Relaxed crystal structures

BP (F-43m), relaxed in PBE:
{"group": "F-43m", "cell": {"a": 4.549}, "sites": [["B", "4a", 0, 0, 0], ["P", "4c", 0.25, 0.25, 0.25]]}

FeBe2P2 (P-3m1), relaxed in PBE:
{"group": "P-3m1", "cell": {"a": 3.695, "c": 4.756}, "sites": [["Fe", "1a", 0, 0, 0], ["P", "2d", "1/3", "2/3", 0.2498], ["Be", "2d", "1/3", "2/3", 0.7216]]}

BeB5P3 (P-43m), relaxed in PBE:
{"group": "P-43m", "cell": {"a": 4.493}, "sites": [["B", "1a", 0, 0, 0], ["B", "4e", 0.2342, 0.2342, 0.2342], ["P", "3c", 0, 0.5, 0.5], ["Be", "1b", 0.5, 0.5, 0.5]]}

BeB5P3 (P-42m), relaxed in PBE:
{"group": "P-42m", "cell": {"a": 4.55, "c": 4.36}, "sites": [["B", "1a", 0, 0, 0], ["B", "4n", 0.241, 0.241, 0.2297], ["P", "1d", 0.5, 0.5, 0], ["P", "2f", 0.5, 0, 0.5], ["Be", "1c", 0, 0, 0.5]]}

B2P (R32), relaxed in PBE:
{"group": "R32", "cell": {"a": 6.121, "c": 18.112}, "sites": [["B", "18f", 0.1926, 0.0843, 0.0762], ["B", "18f", 0.1598, 0.315, 0.0157], ["P", "6c", 0, 0, 0.373], ["P", "3b", 0, 0, 0.5], ["P", "9e", 0.376, 0, 0.5]]}

CoBeP (Pnma), relaxed in PBE:
{"group": "Pnma", "cell": {"a": 5.498, "b": 3.66, "c": 6.383}, "sites": [["Be", "4c", 0.0833, 0.25, 0.6112], ["Co", "4c", 0.1714, 0.25, -0.0036], ["P", "4c", 0.8123, 0.25, 0.1816]]}
